Relaxed surfaces of ScSnPt5Co (P4/mmm)

Miller indices refer to the conventional cell with roughly a = 4.0 Å, c = 7.9 Å. A slab's termination, or an adsorbate's site, needn't be the most stable one. Unless it was free, the lattice is the bulk crystal's, which may come from another functional.

A (112) slab with H added as an adsorbate (8 Co, 1 H, 40 Pt, 8 Sc and 8 Sn atoms, net moment 0.1 μB), relaxed in RPBE with the first 32 atoms held:
65
Lattice="5.6873 0 0 0 19.6624 0 0 0 21.9156" pbc="T T F"
Sn 2.844 5.017 6.016
Sn 2.844 14.849 6.016
Pt 2.844 0.025 6.236
Sc 0 0.061 6.235
Pt 1.424 7.419 6.236
Pt 4.263 7.419 6.236
Sc 0 9.892 6.235
Pt 2.844 9.856 6.236
Pt 1.424 17.25 6.236
Pt 4.263 17.25 6.236
Pt 1.438 2.618 6.326
Pt 4.249 2.618 6.326
Pt 1.438 12.449 6.326
Pt 4.249 12.449 6.326
Co 0 4.988 6.367
Co 0 14.819 6.367
Pt 1.438 5.674 8.528
Pt 4.249 5.674 8.528
Pt 0 8.197 8.539
Sc 2.844 8.2 8.495
Pt 1.438 15.506 8.528
Pt 4.249 15.506 8.528
Pt 0 18.028 8.539
Sc 2.844 18.031 8.495
Pt 1.418 0.865 8.574
Pt 4.269 0.865 8.574
Sn 0 3.278 8.556
Co 2.844 3.294 8.557
Pt 1.418 10.696 8.574
Pt 4.269 10.696 8.574
Sn 0 13.109 8.556
Co 2.844 13.125 8.557
Pt 1.428 4.037 10.84
Pt 4.263 4.04 10.841
Pt 4.261 13.872 10.843
Co 0.003 1.608 10.852
Sn 2.85 1.623 10.855
Sc 0 6.533 10.92
Pt 2.843 6.539 10.876
Pt 1.4 9.059 10.887
Pt 4.279 9.06 10.888
Co 5.681 11.439 10.853
Sn 2.836 11.457 10.856
Pt 1.419 13.886 10.856
Sc 0.002 16.363 10.92
Pt 2.853 16.366 10.874
Pt 1.41 18.887 10.881
Pt 4.292 18.876 10.898
Co 2.834 9.743 13.046
Co 2.851 19.586 13.042
Pt 1.414 2.291 13.086
Pt 4.284 2.293 13.087
Pt 1.396 12.117 13.088
Pt 4.269 12.099 13.087
Sc 2.845 4.847 13.18
Pt 0.001 4.879 13.18
Pt 1.419 7.313 13.176
Pt 4.267 7.317 13.176
Pt 0.017 14.675 13.213
Sc 2.829 14.653 13.156
Pt 1.435 17.173 13.156
Pt 4.267 17.182 13.204
Sn 0.002 9.714 13.407
Sn 0.008 19.578 13.403
H 4.75 15.798 14.239

A (112) slab with H added as an adsorbate (8 Co, 1 H, 40 Pt, 8 Sc and 8 Sn atoms), relaxed in RPBE with the first 32 atoms held:
65
Lattice="5.6873 0 0 0 19.6624 0 0 0 21.9156" pbc="T T F"
Sn 2.844 5.017 6.016
Sn 2.844 14.849 6.016
Pt 2.844 0.025 6.236
Sc 0 0.061 6.235
Pt 1.424 7.419 6.236
Pt 4.263 7.419 6.236
Sc 0 9.892 6.235
Pt 2.844 9.856 6.236
Pt 1.424 17.25 6.236
Pt 4.263 17.25 6.236
Pt 1.438 2.618 6.326
Pt 4.249 2.618 6.326
Pt 1.438 12.449 6.326
Pt 4.249 12.449 6.326
Co 0 4.988 6.367
Co 0 14.819 6.367
Pt 1.438 5.674 8.528
Pt 4.249 5.674 8.528
Pt 0 8.197 8.539
Sc 2.844 8.2 8.495
Pt 1.438 15.506 8.528
Pt 4.249 15.506 8.528
Pt 0 18.028 8.539
Sc 2.844 18.031 8.495
Pt 1.418 0.865 8.574
Pt 4.269 0.865 8.574
Sn 0 3.278 8.556
Co 2.844 3.294 8.557
Pt 1.418 10.696 8.574
Pt 4.269 10.696 8.574
Sn 0 13.109 8.556
Co 2.844 13.125 8.557
Pt 1.424 4.045 10.843
Pt 4.263 4.045 10.843
Pt 1.426 13.872 10.84
Pt 4.261 13.872 10.84
Co 0 1.606 10.851
Sn 2.844 1.624 10.856
Sc 0 6.532 10.923
Pt 2.844 6.535 10.885
Pt 1.404 9.048 10.885
Pt 4.283 9.048 10.885
Co 0 11.441 10.85
Sn 2.844 11.456 10.855
Sc 0 16.366 10.92
Pt 2.844 16.371 10.876
Pt 1.404 18.891 10.888
Pt 4.283 18.891 10.888
Co 2.844 9.748 13.036
Co 2.844 19.582 13.047
Pt 1.406 2.282 13.086
Pt 4.282 2.282 13.086
Pt 1.411 12.129 13.086
Pt 4.276 12.129 13.086
Pt 0 4.833 13.216
Sc 2.844 4.813 13.154
Pt 1.432 7.34 13.212
Pt 4.255 7.34 13.212
Pt 0 14.713 13.18
Sc 2.844 14.681 13.182
Pt 1.42 17.149 13.177
Pt 4.267 17.149 13.177
Sn 0 9.758 13.377
Sn 0 19.546 13.405
H 0 6.374 14.127

A (112) slab with OH added as an adsorbate (8 Co, 1 H, 1 O, 40 Pt, 8 Sc and 8 Sn atoms), relaxed in RPBE with the first 32 atoms held:
66
Lattice="5.6873 0 0 0 19.6624 0 0 0 21.9156" pbc="T T F"
Sn 2.844 5.017 6.016
Sn 2.844 14.849 6.016
Pt 2.844 0.025 6.236
Sc 0 0.061 6.235
Pt 1.424 7.419 6.236
Pt 4.263 7.419 6.236
Sc 0 9.892 6.235
Pt 2.844 9.856 6.236
Pt 1.424 17.25 6.236
Pt 4.263 17.25 6.236
Pt 1.438 2.618 6.326
Pt 4.249 2.618 6.326
Pt 1.438 12.449 6.326
Pt 4.249 12.449 6.326
Co 0 4.988 6.367
Co 0 14.819 6.367
Pt 1.438 5.674 8.528
Pt 4.249 5.674 8.528
Pt 0 8.197 8.539
Sc 2.844 8.2 8.495
Pt 1.438 15.506 8.528
Pt 4.249 15.506 8.528
Pt 0 18.028 8.539
Sc 2.844 18.031 8.495
Pt 1.418 0.865 8.574
Pt 4.269 0.865 8.574
Sn 0 3.278 8.556
Co 2.844 3.294 8.557
Pt 1.418 10.696 8.574
Pt 4.269 10.696 8.574
Sn 0 13.109 8.556
Co 2.844 13.125 8.557
Pt 1.425 4.04 10.841
Pt 4.262 4.04 10.841
Co 0 11.446 10.846
Sn 2.844 11.46 10.845
Pt 1.434 13.87 10.843
Pt 4.255 13.869 10.84
Co 0 1.612 10.858
Sn 2.844 1.633 10.86
Sc 0 6.536 10.92
Pt 2.844 6.537 10.874
Pt 1.405 9.056 10.883
Pt 4.282 9.056 10.883
Sc -0.001 16.367 10.894
Pt 2.843 16.357 10.878
Pt 1.406 18.901 10.88
Pt 4.281 18.901 10.88
Co 2.844 9.733 13.032
Co 2.844 19.591 13.045
Pt 1.406 2.294 13.092
Pt 4.281 2.295 13.092
Pt 1.396 12.093 13.057
Pt 4.29 12.093 13.056
Pt 5.685 14.735 13.118
Pt 1.422 17.188 13.14
Pt 4.264 17.186 13.14
Sc 2.844 4.842 13.183
Pt 0 4.879 13.182
Pt 1.42 7.31 13.178
Pt 4.267 7.31 13.178
Sn 0 9.705 13.392
Sn 5.687 19.568 13.399
Sc 2.842 14.656 13.6
O 2.798 14.495 15.463
H 2.522 14.365 16.377

A (112) slab (8 Co, 40 Pt, 8 Sc and 8 Sn atoms), relaxed in RPBE with the first 32 atoms held:
64
Lattice="5.6873 0 0 0 19.6624 0 0 0 21.9156" pbc="T T F"
Sn 2.844 5.017 6.016
Sn 2.844 14.849 6.016
Pt 2.844 0.025 6.236
Sc 0 0.061 6.235
Pt 1.424 7.419 6.236
Pt 4.263 7.419 6.236
Sc 0 9.892 6.235
Pt 2.844 9.856 6.236
Pt 1.424 17.25 6.236
Pt 4.263 17.25 6.236
Pt 1.438 2.618 6.326
Pt 4.249 2.618 6.326
Pt 1.438 12.449 6.326
Pt 4.249 12.449 6.326
Co 0 4.988 6.367
Co 0 14.819 6.367
Pt 1.438 5.674 8.528
Pt 4.249 5.674 8.528
Pt 0 8.197 8.539
Sc 2.844 8.2 8.495
Pt 1.438 15.506 8.528
Pt 4.249 15.506 8.528
Pt 0 18.028 8.539
Sc 2.844 18.031 8.495
Pt 1.418 0.865 8.574
Pt 4.269 0.865 8.574
Sn 0 3.278 8.556
Co 2.844 3.294 8.557
Pt 1.418 10.696 8.574
Pt 4.269 10.696 8.574
Sn 0 13.109 8.556
Co 2.844 13.125 8.557
Pt 1.426 4.035 10.843
Pt 4.261 4.035 10.843
Pt 1.426 13.865 10.841
Pt 4.262 13.865 10.841
Co 0 1.605 10.856
Sn 2.844 1.622 10.861
Sc 0 6.531 10.92
Pt 2.844 6.533 10.878
Pt 1.405 9.056 10.888
Pt 4.283 9.056 10.888
Co 0 11.435 10.856
Sn 2.844 11.453 10.861
Sc 0 16.363 10.921
Pt 2.844 16.366 10.876
Pt 1.404 18.887 10.888
Pt 4.283 18.887 10.888
Co 2.844 9.738 13.049
Co 2.844 19.57 13.048
Pt 1.405 2.278 13.089
Pt 4.282 2.278 13.089
Pt 1.405 12.109 13.089
Pt 4.282 12.109 13.089
Sc 2.844 4.835 13.18
Pt 0 4.874 13.18
Pt 1.42 7.309 13.178
Pt 4.268 7.309 13.178
Pt 0 14.704 13.181
Sc 2.844 14.667 13.18
Pt 1.42 17.14 13.178
Pt 4.268 17.14 13.178
Sn 0 9.711 13.403
Sn 0 19.542 13.402
